Relaxed structures: GdYIr3Ga

Hydrostatic pressure was applied to GdYIr3Ga. The atoms and the lattice relaxed at each pressure.

GdYIr3Ga (R3m), at 4 GPa, spin-polarized, relaxed in PBEsol:
{"group": "R3m", "cell": {"a": 5.469, "c": 11.946}, "sites": [["Ga", "3a", 0, 0, 0.9999], ["Gd", "3a", 0, 0, 0.626], ["Ir", "9b", 0.0001, 0.5001, 0.4998], ["Y", "3a", 0, 0, 0.3746]]}

GdYIr3Ga (R3m), at 4 GPa, spin-polarized, relaxed in r2SCAN:
{"group": "R3m", "cell": {"a": 5.52, "c": 11.969}, "sites": [["Ga", "3a", 0, 0, 0], ["Gd", "3a", 0, 0, 0.6263], ["Ir", "9b", 0, 0.5, 0.5], ["Y", "3a", 0, 0, 0.3739]]}

GdYIr3Ga (R3m), at 4 GPa, spin-polarized, relaxed in HSE06:
{"group": "R3m", "cell": {"a": 5.535, "c": 11.865}, "sites": [["Ga", "3a", 0, 0, 0.0002], ["Gd", "3a", 0, 0, 0.6268], ["Ir", "9b", 0.0001, 0.5001, 0.5001], ["Y", "3a", 0, 0, 0.3727]]}

GdYIr3Ga (R3m), at 8 GPa, spin-polarized, relaxed in PBEsol:
{"group": "R3m", "cell": {"a": 5.434, "c": 11.864}, "sites": [["Ga", "3a", 0, 0, 0.9999], ["Gd", "3a", 0, 0, 0.6256], ["Ir", "9b", 0.0001, 0.5001, 0.4998], ["Y", "3a", 0, 0, 0.375]]}

GdYIr3Ga (R3m), at 8 GPa, spin-polarized, relaxed in r2SCAN:
{"group": "R3m", "cell": {"a": 5.484, "c": 11.888}, "sites": [["Ga", "3a", 0, 0, 0], ["Gd", "3a", 0, 0, 0.6259], ["Ir", "9b", 0, 0.5, 0.5], ["Y", "3a", 0, 0, 0.3742]]}

GdYIr3Ga (R3m), at 8 GPa, spin-polarized, relaxed in HSE06:
{"group": "R3m", "cell": {"a": 5.497, "c": 11.789}, "sites": [["Ga", "3a", 0, 0, 0.0002], ["Gd", "3a", 0, 0, 0.6264], ["Ir", "9b", 0.0001, 0.5, 0.5001], ["Y", "3a", 0, 0, 0.3732]]}

GdYIr3Ga (R3m), at 12 GPa, spin-polarized, relaxed in PBEsol:
{"group": "R3m", "cell": {"a": 5.402, "c": 11.787}, "sites": [["Ga", "3a", 0, 0, 0.9999], ["Gd", "3a", 0, 0, 0.6253], ["Ir", "9b", 0.0001, 0.5001, 0.4998], ["Y", "3a", 0, 0, 0.3753]]}

GdYIr3Ga (R3m), at 12 GPa, spin-polarized, relaxed in r2SCAN:
{"group": "R3m", "cell": {"a": 5.451, "c": 11.812}, "sites": [["Ga", "3a", 0, 0, 0], ["Gd", "3a", 0, 0, 0.6256], ["Ir", "9b", 0, 0.5, 0.4999], ["Y", "3a", 0, 0, 0.3746]]}

GdYIr3Ga (R3m), at 12 GPa, spin-polarized, relaxed in HSE06:
{"group": "R3m", "cell": {"a": 5.463, "c": 11.718}, "sites": [["Ga", "3a", 0, 0, 0.0002], ["Gd", "3a", 0, 0, 0.6261], ["Ir", "9b", 0.0001, 0.5, 0.5001], ["Y", "3a", 0, 0, 0.3736]]}
